Relaxed point defects in Ca5Ge3O11 (P-1)

Each is one defect in a periodic cell, named by the atoms that it adds and removes. Nearby atoms may have rearranged, and its site needn't be the most stable one. Unless it was free, the lattice is the bulk crystal's, which may come from another functional.

One interstitial Ge atom (Ca30Ge19O66, charge +4), loosely relaxed in r2SCAN:
115
Lattice="8.4676 6.8162 -0.0013 -5.9065 0.6743 10.9418 6.5049 -6.1429 10.9605" pbc="T T T"
Ge 1.766 1.408 0.18
O 5.324 4.457 0.484
O 4.881 1.689 2.336
Ca 0.389 0.425 2.668
Ca 7.415 4.008 2.651
Ge 4.11 3.135 2.955
O 5.298 4.268 3.635
O 7.529 6.006 4.112
O 2.281 0.041 4.16
O 7.606 2.296 4.246
O 0.628 2.257 4.342
O 3.521 2.618 4.653
Ge 2.103 1.561 5.033
Ca 2.247 -1.847 5.379
Ca 3.752 4.944 5.401
Ca 5.762 2.553 5.539
Ge 5.879 -0.914 5.891
Ge 7.427 5.941 5.872
O 6.026 4.88 6.288
O 4.455 -1.933 6.352
O 0.396 -1.56 6.633
O -1.31 0.692 6.616
O 5.742 0.638 6.719
O 2.054 1.399 6.77
O 8.979 1.486 6.805
O 4.227 3.327 7.276
O 11.109 3.354 7.406
Ca 2.045 3.38 7.949
Ge 5.42 4.42 8.006
Ge 3.887 -2.38 8.07
Ca 11.047 1.107 8.239
Ca 8.891 3.529 8.178
Ca 0.905 0.094 8.261
Ca 7.706 0.176 8.293
Ca -2.834 1.123 8.328
Ca 4.254 1.183 8.412
O 4.73 5.888 8.637
O 6.714 3.508 8.712
O 5.137 -3.351 8.78
O 10.002 -0.95 8.812
O 3.244 -0.912 8.763
O -0.162 3.741 9.03
O -1.06 0.405 9.615
O 2.121 1.579 9.587
O 8.979 1.676 9.641
O 2.371 4.978 9.609
O 5.941 0.662 9.822
O 0.722 -1.714 9.904
O 7.377 -1.686 9.869
Ge 0.762 4.785 10.263
O 4.338 3.108 10.417
O 11.582 1.955 10.49
O -2.731 2.971 10.524
Ge -0.633 -0.919 10.73
Ge 6.234 -0.747 10.839
Ca 6.595 2.647 10.9
Ca 4.319 5.409 10.925
Ca 5.148 -3.822 11.041
Ca -0.63 2.187 11.016
Ge 2.845 2.411 10.998
Ca 9.332 -1.599 11.105
Ca 2.591 -0.846 11.069
Ge 9.874 1.928 11.125
Ge 12.072 0.203 11.197
O 4.804 -1.545 11.539
O 1.39 3.423 11.519
O 6.586 4.951 11.53
O 10.394 0.411 12.034
O 0.062 -0.024 12.138
O -3.744 0.631 12.066
O 7.114 -3.88 12.192
O 3.077 1.162 12.228
O 8.87 2.792 12.237
O 7.129 -0.249 12.302
O 13.493 0.241 12.254
O 4.051 -4.233 13.142
O 3.752 4.582 13.073
O 5.952 2.35 13.224
O 9.261 -2.118 13.314
O 2.283 -1.682 13.28
Ca -2.004 0.219 13.55
Ca 4.897 0.288 13.535
Ca 0.032 -2.182 13.609
Ca 7.039 -2.164 13.761
Ca 1.377 1.014 13.766
Ca 8.26 1.119 13.773
Ge 5.111 3.77 13.819
Ge 3.488 -2.783 13.906
Ca 12.013 0.503 14.059
O -2.183 -1.922 14.535
O 4.816 -1.876 14.66
O -0.014 -0.182 15.086
O 6.928 -0.132 15.123
O 3.333 0.733 15.206
O 10.177 0.796 15.291
O 8.595 3.032 15.288
O 2.951 -3.397 15.609
O 4.535 3.333 15.556
Ge 3.13 2.296 16
Ge 1.552 -4.445 16.095
Ca 5.24 -3.517 16.473
Ca 3.328 -1.114 16.454
Ca 6.746 3.285 16.496
Ge 6.954 -0.184 16.862
O 5.583 -1.243 17.435
O 1.413 -0.942 17.593
O 8.393 -0.927 17.561
O 6.79 1.37 17.665
O 1.555 -4.585 17.828
O 3.845 -2.847 18.413
Ge 4.932 -1.663 19.118
Ca 1.46 -2.629 19.186
Ca 8.841 0.798 19.265
O 6.782 0.4 20.505
O 1.498 -4.524 20.607

One interstitial Ge atom (Ca30Ge19O66, charge +2), loosely relaxed in r2SCAN:
115
Lattice="8.4676 6.8162 -0.0013 -5.9065 0.6743 10.9418 6.5049 -6.1429 10.9605" pbc="T T T"
O 5.332 4.323 0.264
Ge 1.833 1.529 0.384
O 3.294 2.581 0.667
O 7.437 5.797 1.337
O 4.784 1.566 2.515
Ge 3.816 3.212 2.48
Ca 0.288 0.275 2.684
Ca 7.465 3.878 2.692
O 5.201 4.037 3.298
O 7.361 5.925 4.125
O 2.295 -0.021 4.227
O 3.02 2.755 4.167
Ge 5.293 1.653 4.274
O 0.411 2.046 4.266
O 7.506 2.151 4.265
Ge 1.953 1.547 4.975
Ca 3.827 4.704 5.232
Ca 2.206 -1.923 5.407
Ge 7.357 5.932 5.868
Ge 5.877 -0.806 5.96
O 4.501 -1.903 6.29
O 5.906 4.974 6.36
Ca 6.64 2.671 6.47
O 0.295 -1.683 6.601
O -1.204 0.654 6.724
O 2.016 1.552 6.722
O 8.753 1.66 6.744
O 5.826 0.627 6.965
O 11.153 3.345 7.266
O 4.205 3.339 7.38
Ge 3.913 -2.415 8.008
Ge 5.322 4.511 8.092
Ca 1.972 3.559 8.156
Ca 7.83 0.15 8.325
Ca 0.705 0.32 8.254
Ca -2.794 1.162 8.31
Ca 4.141 1.166 8.438
Ca 11.251 1.222 8.445
Ca 9.096 3.648 8.392
O 5.181 -3.445 8.6
O -0.295 3.373 8.64
O 6.724 3.577 8.641
O 3.2 -0.963 8.655
O 4.669 5.955 8.79
O 9.055 1.601 9.547
O 2.011 1.665 9.595
O 7.55 -1.633 9.809
O 0.538 -1.447 9.824
O 5.94 0.619 9.781
O 12.966 0.668 9.802
O 2.065 5.212 9.762
O -1.158 0.715 9.874
O 2.635 -3.655 10.352
O 4.202 3.116 10.48
Ge -0.767 -0.757 10.8
Ge 6.249 -0.835 10.755
Ca 4.955 -4.091 10.913
Ca 9.594 -1.208 10.949
Ca -0.336 2.685 10.877
Ca 6.472 2.655 10.884
Ca 2.64 -1.348 10.953
Ca 4.078 5.428 11.046
Ge 2.872 2.141 11.094
Ge 9.837 2.143 11.064
O 4.879 -1.809 11.279
O 6.395 5.042 11.429
O 3.307 0.662 11.981
O 10.308 0.717 11.975
O -3.818 0.642 12.107
O 8.541 2.799 12.068
O 6.957 -3.956 12.221
O 1.613 2.799 12.166
O 6.96 -0.285 12.29
O -0.005 -0.295 12.357
O 4.119 -4.448 13.08
O 5.755 2.356 13.116
O 2.293 -1.919 13.308
O 9.24 -1.544 13.261
O 3.852 4.843 13.334
Ca 0.045 -2.388 13.541
Ca -2.132 0.042 13.458
Ca 5.023 0.216 13.505
Ca 11.903 0.19 13.514
Ca 1.587 0.8 13.514
Ca 8.515 0.835 13.594
Ca 7.072 -2.237 13.737
Ge 3.575 -2.997 13.85
Ge 5.129 3.782 13.86
O 4.852 -1.977 14.543
O -2.056 -2.037 14.602
O 6.985 -0.102 15.064
O -0.144 0.357 15.181
O 10.396 0.644 15.226
O 3.37 0.679 15.168
O 8.701 2.852 15.24
O 3.049 -3.525 15.572
O 4.534 3.266 15.563
Ge 1.676 -4.625 16.029
Ge 3.128 2.227 15.957
Ca 3.367 -1.241 16.318
Ca 5.242 -3.583 16.51
Ca 6.853 3.214 16.472
Ge 7.025 -0.199 16.801
O 5.622 -1.277 17.241
O 1.451 -0.918 17.413
O 8.489 -0.891 17.513
O 6.811 1.317 17.683
O 1.63 -4.631 17.779
O 3.725 -2.733 18.297
Ge 5.014 -1.69 18.941
Ca 1.494 -2.573 19.085
Ca 8.857 0.89 19.217
O 4.328 -0.216 19.584
O 1.991 -4.215 20.598
Ge 7.3 -0.148 21.685

One interstitial Ge atom (Ca30Ge19O66, charge +3, atomic moments summing to 0.8 μB), loosely relaxed in r2SCAN:
115
Lattice="8.4676 6.8162 -0.0013 -5.9065 0.6743 10.9418 6.5049 -6.1429 10.9605" pbc="T T T"
Ge 1.833 1.567 0.291
O 3.298 2.655 0.263
O 5.235 4.262 0.518
O 7.442 5.752 1.404
Ge 4.216 3.379 1.844
O 4.694 1.624 2.234
Ca 0.249 0.448 2.683
Ca 7.684 3.921 2.785
O 5.34 3.811 3.321
Ge 5.127 1.961 3.995
O 7.347 6.009 4.128
O 2.154 -0.114 4.223
O 7.735 2.227 4.296
O 0.68 2.222 4.357
O 3.47 2.39 4.619
Ge 2.056 1.403 5.114
Ca 3.684 4.656 5.182
Ca 2.107 -2.035 5.354
Ge 5.738 -0.632 5.9
Ge 7.298 5.943 5.872
O 4.363 -1.718 6.304
Ca 6.754 2.754 6.339
O 5.807 5.008 6.308
O 8.634 4.992 6.557
O -1.177 0.654 6.748
O 8.851 1.608 6.771
O 5.795 0.794 6.91
O 2.009 1.392 6.857
O 11.086 3.418 7.286
O 4.089 3.381 7.374
Ge 3.832 -2.319 8.009
Ge 5.254 4.511 8.044
Ca 1.902 3.53 8.145
Ca 0.725 0.189 8.3
Ca 7.75 0.194 8.268
Ca -2.83 1.164 8.308
Ca 4.115 1.236 8.443
Ca 11.22 1.237 8.442
Ca 9.041 3.59 8.414
O 5.1 -3.412 8.514
O -0.371 3.405 8.572
O 6.662 3.568 8.576
O 3.167 -0.904 8.769
O 4.617 5.941 8.803
O 9.01 1.553 9.626
O 7.436 -1.628 9.691
O 1.877 1.705 9.677
O -1.157 0.626 9.846
O 5.896 0.644 9.792
O 1.941 5.111 9.843
O 0.527 -1.543 9.879
O 12.865 0.588 9.896
O 2.653 -3.691 10.375
O 4.179 3.091 10.475
Ge 6.217 -0.823 10.729
Ca -0.229 2.535 10.695
Ge -0.756 -0.798 10.842
Ge 0.757 5.952 10.835
Ca 4.985 -4.061 10.857
Ca 9.332 -1.039 10.924
Ca 6.48 2.678 10.853
Ca 2.611 -1.361 11.039
Ge 9.842 2.144 11.106
Ge 2.838 2.162 11.131
Ca 4.082 5.412 11.071
O 4.876 -1.765 11.37
O 6.379 5.047 11.476
O 3.246 0.686 12.034
O -3.846 0.7 12.073
O 10.285 0.735 12.072
O 8.55 2.858 12.074
O 7.008 -3.857 12.165
O 7.123 -0.347 12.2
O 1.604 2.886 12.199
O 0.041 -0.303 12.379
O 4.317 -4.52 13.09
O 5.873 2.257 13.102
O 9.413 -1.73 13.315
O 2.397 -2.042 13.357
O 4.026 4.775 13.387
Ca -2.199 0.012 13.459
Ca 5.009 0.134 13.472
Ca 0.143 -2.362 13.582
Ca 11.927 0.23 13.593
Ca 1.541 0.95 13.579
Ca 8.425 0.988 13.624
Ca 7.176 -2.205 13.723
Ge 3.702 -3.098 13.876
Ge 5.299 3.684 13.89
O -1.932 -2.078 14.631
O 4.946 -2.05 14.576
O 7.003 -0.118 15.059
O -0.386 0.623 15.148
O 3.391 0.627 15.154
O 10.347 0.588 15.213
O 8.77 2.867 15.266
O 3.168 -3.671 15.582
O 4.737 3.135 15.595
Ge 1.722 -4.681 16.037
Ge 3.274 2.171 15.985
Ca 3.268 -1.317 16.249
Ca 5.385 -3.531 16.572
Ca 6.99 3.31 16.601
Ge 6.965 -0.168 16.804
O 5.511 -1.176 17.244
O 1.291 -0.859 17.257
O 8.401 -0.921 17.52
O 6.82 1.348 17.703
O 1.62 -4.676 17.783
O 3.643 -2.688 18.269
Ge 4.914 -1.641 18.937
Ca 1.421 -2.567 19.009
Ca 8.842 0.845 19.251
O 4.288 -0.191 19.67
O 1.846 -4.247 20.551

O in place of one Ca atom (Ca29Ge18O67, charge +2), loosely relaxed in r2SCAN:
114
Lattice="8.4676 6.8162 -0.0013 -5.9065 0.6743 10.9418 6.5049 -6.1429 10.9605" pbc="T T T"
O 5.77 4.582 0.944
O 7.873 6.825 1.34
O 0.351 0.627 1.961
O 4.715 1.705 2.307
Ca 7.464 3.899 2.663
Ge 4.044 3.164 2.975
O 5.299 4.192 3.685
O 7.402 5.931 4.028
O 7.607 2.209 4.286
O 0.698 2.376 4.426
O 2.556 0.069 4.5
O 3.479 2.713 4.687
Ge 2.102 1.621 5.151
Ca 2.24 -1.906 5.386
Ca 5.737 2.516 5.511
Ca 3.778 4.963 5.453
Ge 7.413 5.878 5.765
Ge 5.91 -0.927 5.878
O 4.547 -2.028 6.315
O 6.027 4.835 6.309
O 0.374 -1.596 6.59
O -1.25 0.606 6.623
O 5.698 0.602 6.733
O 9 1.477 6.808
O 1.958 1.635 6.904
O 4.21 3.289 7.309
O 11.123 3.342 7.293
Ge 3.939 -2.484 8.017
Ge 5.47 4.319 8.008
Ca 0.739 0.208 8.213
Ca -2.855 0.983 8.207
Ca 8.942 3.571 8.243
Ca 7.656 0.251 8.276
Ca 10.994 1.205 8.328
Ca 2.135 3.592 8.297
Ca 4.145 1.128 8.395
O 5.182 -3.559 8.631
O 6.727 3.304 8.637
O 3.308 -1.016 8.718
O 9.977 -0.877 8.703
O 4.766 5.761 8.688
O -0.182 4.243 9.209
O 1.919 1.639 9.624
O 8.907 1.627 9.636
O 12.667 0.465 9.738
O -1.154 0.649 9.744
O 7.44 -1.683 9.831
O 0.545 -1.522 9.79
O 5.837 0.557 9.828
O 2.177 5.347 9.89
O 2.609 -3.732 10.389
O 4.155 3.029 10.384
Ge 6.183 -0.884 10.792
Ge -0.754 -0.783 10.751
Ca 4.815 -4.228 10.855
Ca 6.511 2.588 10.869
Ca 2.617 -1.377 10.965
Ge -3.868 2.059 11.039
Ca 4.223 5.37 10.951
Ca 9.38 -1.265 11.079
Ge 2.83 2.101 11.103
Ge 9.776 2.123 11.116
Ca -0.46 2.492 11.069
O 6.461 4.92 11.294
O 4.897 -1.922 11.421
O -3.421 0.594 11.89
O 3.271 0.645 12.014
O 10.14 0.672 12.069
O 1.579 2.804 12.143
O 8.566 2.904 12.143
O 7.118 -4.196 12.214
O 7.026 -0.355 12.289
O -0.053 -0.16 12.267
O 3.938 -4.402 13.005
O 3.805 4.613 13.1
O 5.852 2.283 13.175
O 9.264 -2.007 13.271
O 2.303 -1.844 13.305
Ca 4.956 0.183 13.51
Ca 11.888 0.225 13.548
Ca 0.045 -2.192 13.628
Ca 1.49 0.948 13.632
Ca 8.342 1.052 13.647
Ca -1.996 0.278 13.69
Ca 7.064 -2.233 13.768
Ge 5.124 3.737 13.814
Ge 3.536 -2.947 13.859
O -2.138 -1.981 14.517
O 4.863 -2.009 14.576
O 0.065 -0.162 15.079
O 7.017 -0.188 15.133
O 3.408 0.705 15.171
O 10.314 0.725 15.189
O 8.652 2.933 15.263
O 4.548 3.295 15.54
O 3.022 -3.462 15.597
Ge 1.635 -4.55 16.02
Ge 3.152 2.249 16.007
Ca 3.348 -1.161 16.357
Ca 6.769 3.215 16.447
Ca 5.295 -3.617 16.452
Ge 6.971 -0.225 16.876
O 5.594 -1.316 17.385
O 1.477 -0.921 17.564
O 8.42 -0.844 17.684
O 6.71 1.328 17.669
O 1.625 -4.648 17.77
O 3.917 -2.914 18.49
Ge 4.916 -1.604 19.084
Ca 1.537 -2.595 19.158
Ca 8.7 1.023 19.242
O 1.716 -4.489 20.553
Ge 6.998 -0.504 21.271
O 3.834 -2.877 21.643

O in place of one Ca atom (Ca29Ge18O67, charge -2), loosely relaxed in r2SCAN:
114
Lattice="8.4676 6.8162 -0.0013 -5.9065 0.6743 10.9418 6.5049 -6.1429 10.9605" pbc="T T T"
Ge 1.74 1.465 0.162
O 5.264 4.299 0.291
O 7.355 5.796 1.32
O 4.802 1.691 2.258
Ca 7.594 3.979 2.679
Ge 4.173 3.153 2.957
O 5.426 4.231 3.624
O 7.669 2.242 4.324
O 7.844 5.965 4.268
O 2.637 0.082 4.449
O -1.783 0.166 4.353
O 0.825 2.469 4.57
O 3.638 2.707 4.693
Ge 2.232 1.623 5.164
Ca 2.251 -1.863 5.391
Ca 3.822 5.002 5.406
Ca 5.838 2.603 5.594
Ge 5.902 -0.889 5.876
Ge -1.02 -0.837 6.033
O 4.503 -1.943 6.327
O 6.041 4.917 6.359
O 0.431 -1.597 6.72
O 5.726 0.656 6.728
O 9.03 1.481 6.823
O -1.117 0.663 6.942
O 2.18 1.497 6.915
O 11.159 3.33 7.29
O 4.221 3.379 7.349
Ge 3.92 -2.446 8.043
Ge 5.453 4.405 8.093
Ca 1.989 3.559 8.21
Ca 0.781 0.295 8.338
Ca 7.657 0.277 8.266
Ca 9.042 3.576 8.34
Ca 11.05 1.113 8.369
Ca 4.135 1.17 8.394
Ca -2.787 1.21 8.512
O 5.213 -3.465 8.604
O -0.251 3.355 8.617
O 6.759 3.382 8.623
O 3.262 -0.981 8.717
O 4.833 5.875 8.769
O 2.096 1.63 9.634
O 8.953 1.59 9.609
O 7.469 -1.539 9.727
O 2.035 5.259 9.736
O 0.55 -1.533 9.846
O 5.848 0.639 9.834
O 12.762 0.608 9.784
O -1.047 0.657 9.844
O 2.599 -3.687 10.308
O 4.215 3.158 10.487
Ge -0.747 -0.793 10.812
Ge 6.212 -0.84 10.764
Ca 4.983 -4.169 10.88
Ca -0.523 2.686 10.902
Ca 6.503 2.68 10.88
Ca 9.511 -1.42 10.965
Ca 2.607 -1.315 10.992
Ca 4.086 5.54 11.031
Ge 9.824 2.128 11.087
Ge 2.875 2.204 11.135
O 4.836 -1.792 11.317
O 6.411 4.99 11.38
O -3.546 0.711 11.904
O 7.037 -3.732 11.959
O 10.113 0.637 11.999
O 3.26 0.754 12.093
O 1.575 2.924 12.106
O 8.606 2.924 12.11
O 7 -0.36 12.293
O 0.009 -0.233 12.33
O 3.818 -4.379 12.853
O 5.911 2.27 13.185
O 3.893 4.635 13.188
O 9.371 -2.041 13.273
O 2.326 -1.792 13.329
Ca 11.886 0.273 13.433
Ca 4.968 0.137 13.513
Ca -2.069 0.277 13.533
Ca 0.079 -2.179 13.646
Ca 1.429 1.048 13.614
Ca 8.315 1.054 13.573
Ca 7.129 -2.341 13.692
Ge 3.528 -2.976 13.789
Ge 5.205 3.722 13.845
O 4.889 -2.095 14.508
O -2.086 -1.98 14.57
O 0.083 -0.133 15.083
O 6.966 -0.134 15.05
O 10.193 0.702 15.095
O 3.414 0.672 15.195
O 8.632 2.953 15.252
O 2.986 -3.522 15.504
O 4.613 3.256 15.567
Ge 1.605 -4.589 15.979
Ge 3.203 2.217 16.024
Ca 3.314 -1.276 16.34
Ca 5.271 -3.802 16.351
Ca 6.814 3.231 16.524
Ge 6.94 -0.257 16.788
O 5.549 -1.322 17.222
O 8.414 -0.887 17.546
O 1.443 -0.918 17.564
O 6.716 1.285 17.643
O 1.571 -4.701 17.718
O 3.726 -2.856 18.202
Ge 4.968 -1.811 18.933
Ca 1.571 -2.605 19.212
Ca 8.68 0.958 19.213
O 4.273 -0.35 19.593
O 1.517 -4.567 20.553
O 3.664 -3.07 21.282
Ge 7.234 -0.177 21.688

O in place of one Ca atom (Ca29Ge18O67, charge -4), loosely relaxed in r2SCAN:
114
Lattice="8.4676 6.8162 -0.0013 -5.9065 0.6743 10.9418 6.5049 -6.1429 10.9605" pbc="T T T"
Ge 1.752 1.417 0.162
O 5.281 4.238 0.185
O 7.283 5.836 1.359
O 4.854 1.68 2.265
Ca 7.652 4.03 2.742
Ge 4.209 3.147 2.951
O 5.421 4.282 3.593
O 7.667 2.204 4.327
O 8.176 5.51 4.428
O 2.7 0.069 4.481
O 0.931 2.493 4.587
O 3.723 2.686 4.708
Ca 1.945 -1.872 5.219
Ge 2.309 1.614 5.19
Ca 3.817 4.984 5.423
Ca 5.891 2.621 5.621
Ge 5.895 -0.842 5.931
Ge 7.588 5.855 6.024
O 4.492 -1.896 6.325
O 6.077 4.9 6.355
O -1.155 0.614 6.768
O 5.719 0.707 6.772
O 9.061 1.475 6.823
O 2.213 1.508 6.94
O 0.488 -1.571 6.984
O 11.117 3.379 7.243
O 4.219 3.415 7.366
Ge 3.868 -2.4 8.015
Ge 5.497 4.41 8.085
Ca 1.97 3.573 8.201
Ca 7.738 0.277 8.322
Ca 0.829 0.266 8.371
Ca 11.055 1.157 8.42
Ca -2.736 1.199 8.458
Ca 4.166 1.216 8.464
Ca 9.111 3.546 8.486
O 5.173 -3.44 8.56
O -0.289 3.326 8.559
O 6.784 3.355 8.606
O 4.858 5.884 8.746
O 3.277 -0.941 8.765
O 2.035 1.726 9.636
O 7.515 -1.596 9.727
O -1.019 0.608 9.845
O 5.908 0.613 9.833
O 12.789 0.599 9.784
O 8.925 1.576 9.798
O 2.06 5.255 9.776
O 0.627 -1.532 9.936
O 11.033 3.054 10.022
O 4.261 3.098 10.442
Ge 6.261 -0.874 10.745
Ca 4.948 -4.154 10.826
Ge -0.711 -0.829 10.854
Ca 6.653 2.624 10.875
Ca -0.485 2.654 10.885
Ca 9.539 -1.425 10.991
Ca 4.157 5.494 11.001
Ca 2.657 -1.444 11.073
Ge 2.882 2.225 11.129
Ge 10.021 2.147 11.235
O 4.89 -1.83 11.278
O 6.422 4.926 11.275
O -3.527 0.669 11.922
O 7 -3.829 11.957
O 10.142 0.553 12.045
O 3.239 0.729 12.014
O 1.606 2.935 12.137
O 8.753 2.969 12.203
O 7.012 -0.435 12.298
O -0.019 -0.298 12.408
O 3.234 -4.181 12.45
O 5.909 2.176 13.125
O 3.953 4.565 13.124
O 9.345 -2.16 13.251
O 2.559 -1.678 13.347
Ca 4.86 -0.035 13.448
Ca 11.937 0.468 13.549
Ca -2.014 0.236 13.574
Ca 1.466 1.02 13.607
Ca 8.271 1.012 13.569
Ca 7.098 -2.402 13.691
Ge 5.281 3.665 13.785
Ge 3.491 -3.179 13.946
Ca 0.345 -2.23 13.867
O -2.031 -2.022 14.51
O 4.864 -2.14 14.564
O 4.184 -4.666 14.821
O 6.967 -0.234 15.041
O 0.13 -0.106 15.137
O 3.437 0.69 15.169
O 10.18 0.685 15.153
O 8.337 2.662 15.27
O 2.22 -3.075 15.409
O 4.611 3.254 15.513
Ge 3.222 2.216 16.017
Ge 9.917 2.227 15.981
Ca 3.261 -1.247 16.285
Ca 5.381 -3.703 16.386
Ca 6.713 3.296 16.558
Ge 6.927 -0.228 16.778
O 5.529 -1.284 17.227
O 8.397 -0.86 17.565
O 1.448 -0.841 17.627
O 1.517 -4.684 17.73
O 6.677 1.297 17.65
O 3.699 -2.839 18.18
Ge 4.939 -1.79 18.917
Ca 1.534 -2.624 19.155
Ca 8.682 0.947 19.218
O 4.265 -0.33 19.601
O 1.552 -4.578 20.526
O 3.688 -3.111 21.316
Ge 7.236 -0.179 21.713

O in place of one Ca atom (Ca29Ge18O67, charge +1, atomic moments summing to 0.9 μB), loosely relaxed in r2SCAN:
114
Lattice="8.4676 6.8162 -0.0013 -5.9065 0.6743 10.9418 6.5049 -6.1429 10.9605" pbc="T T T"
O 5.783 4.595 0.95
O -0.573 0.005 1.337
O 0.252 0.701 2.024
O 4.718 1.708 2.323
Ca 7.455 3.895 2.661
Ge 4.029 3.164 2.979
O 5.278 4.199 3.681
O 7.414 5.911 4.018
O 7.598 2.206 4.293
O 0.693 2.409 4.448
O 2.544 0.081 4.493
O 3.468 2.719 4.694
Ge 2.089 1.628 5.158
Ca 2.234 -1.894 5.378
Ca 5.722 2.513 5.502
Ca 3.783 4.967 5.456
Ge 7.416 5.872 5.747
Ge 5.909 -0.93 5.869
O 4.547 -2.031 6.309
O 6.03 4.827 6.303
O 0.372 -1.599 6.591
O -1.263 0.601 6.603
O 5.693 0.599 6.726
O 9.007 1.465 6.808
O 1.962 1.627 6.911
O 4.212 3.289 7.305
O 11.127 3.338 7.288
Ge 3.941 -2.486 8.013
Ge 5.478 4.313 8.002
Ca 0.736 0.203 8.217
Ca -2.845 0.984 8.213
Ca 7.651 0.256 8.28
Ca 11.002 1.206 8.343
Ca 2.144 3.586 8.309
Ca 8.949 3.57 8.253
Ca 4.138 1.132 8.4
O 5.186 -3.549 8.641
O 6.732 3.283 8.616
O 3.309 -1.017 8.71
O 9.987 -0.882 8.703
O 4.777 5.756 8.681
O -0.172 4.233 9.217
O 1.931 1.629 9.621
O 8.907 1.615 9.639
O 12.684 0.458 9.735
O -1.125 0.636 9.693
O 7.447 -1.672 9.834
O 0.555 -1.534 9.792
O 5.836 0.559 9.825
O 2.192 5.342 9.894
O 2.616 -3.748 10.386
O 4.158 3.029 10.385
Ge -0.762 -0.788 10.73
Ge 6.185 -0.878 10.795
Ca 4.806 -4.217 10.873
Ca 6.518 2.598 10.869
Ca 2.613 -1.378 10.959
Ge -3.863 2.026 11.048
Ca 4.252 5.383 10.964
Ca 9.393 -1.28 11.08
Ge 2.83 2.105 11.103
Ge 9.782 2.112 11.118
Ca -0.473 2.441 11.073
O 6.483 4.898 11.29
O 4.898 -1.913 11.423
O -3.377 0.583 11.857
O 3.269 0.647 12.017
O 10.16 0.659 12.068
O 1.568 2.796 12.137
O 7.111 -4.186 12.219
O -0.061 -0.133 12.241
O 8.571 2.879 12.151
O 7.02 -0.345 12.295
O 3.995 -4.392 13.065
O 3.792 4.613 13.104
O 5.85 2.288 13.183
O 9.244 -2.02 13.267
O 2.283 -1.846 13.291
Ca 4.951 0.193 13.506
Ca 0.019 -2.192 13.591
Ca 11.906 0.235 13.561
Ca 1.484 0.942 13.621
Ca 8.353 1.048 13.642
Ca -2.026 0.283 13.659
Ca 7.044 -2.233 13.767
Ge 5.112 3.743 13.81
Ge 3.523 -2.934 13.86
O -2.148 -1.978 14.518
O 4.842 -1.98 14.585
O 0.062 -0.167 15.071
O 7.027 -0.187 15.14
O 3.404 0.707 15.17
O 10.319 0.735 15.197
O 8.643 2.938 15.255
O 4.539 3.298 15.54
O 3.003 -3.435 15.605
Ge 1.626 -4.535 16.02
Ge 3.147 2.25 16.008
Ca 5.28 -3.623 16.439
Ca 3.356 -1.151 16.37
Ca 6.76 3.215 16.436
Ge 6.981 -0.224 16.883
O 5.604 -1.317 17.39
O 1.474 -0.922 17.567
O 8.429 -0.843 17.693
O 6.711 1.331 17.668
O 1.615 -4.637 17.769
O 3.924 -2.913 18.485
Ge 4.927 -1.611 19.09
Ca 1.547 -2.597 19.174
Ca 8.722 1.017 19.257
O 1.721 -4.485 20.545
Ge 7.015 -0.511 21.275
O 3.826 -2.889 21.634
